Relaxed point defects in ScBa2S3 (C2/m)

Each is one defect in a periodic cell, named by the atoms that it adds and removes. Nearby atoms may have rearranged, and its site needn't be the most stable one. Unless it was free, the lattice is the bulk crystal's, which may come from another functional.

One S vacancy (Ba16S23Sc8), relaxed in r2SCAN+rVV10:
47
Lattice="-6.0247 -6.2269 7.0159 -6.0247 6.2269 7.0159 -2.3644 24.9077 -14.0273" pbc="T T T"
Ba -3.555 22.95 -10.552
S -2.511 16.376 -8.507
S -6.119 22.644 -8.544
S -6.119 27.171 -8.544
S -5.637 18.681 -8.33
Sc -4.844 16.442 -7.087
Sc -4.844 20.92 -7.087
Ba -8.369 18.681 -7.007
Sc -8.388 22.834 -7.011
Sc -8.388 26.981 -7.011
S -7.414 24.908 -5.58
S -3.457 14.754 -5.526
S -7.05 16.373 -5.529
S -7.05 20.989 -5.529
Ba -5.881 18.681 -3.61
Ba -2.35 8.236 -3.456
Ba -6 14.413 -3.499
Ba -9.579 20.638 -3.536
Ba -9.608 24.908 -3.521
S -4.924 8.523 -1.496
S -8.536 14.759 -1.491
S -8.083 18.681 -1.504
S -4.658 12.454 -1.381
Ba -3.612 6.227 0.001
Sc -7.19 8.298 -0.012
Sc -7.19 16.61 -0.012
Ba -10.769 18.681 -0.027
Ba -7.37 12.454 0.115
S -2.654 0 1.425
S -6.28 6.227 1.448
S -5.896 10.151 1.491
S -9.482 16.38 1.49
Ba -4.835 0 3.484
Ba -4.814 4.273 3.51
Ba -8.451 6.227 3.547
Ba -12.025 16.722 3.517
Ba -8.375 10.445 3.56
S -7.353 3.957 5.546
S -7.353 8.497 5.546
S -10.949 10.157 5.52
S -6.977 0 5.593
Sc -9.652 4.149 7.028
Sc -9.652 8.305 7.028
S -8.313 -2.29 8.512
S -8.313 2.29 8.512
S -11.921 8.53 8.507
Ba -10.839 1.954 10.525
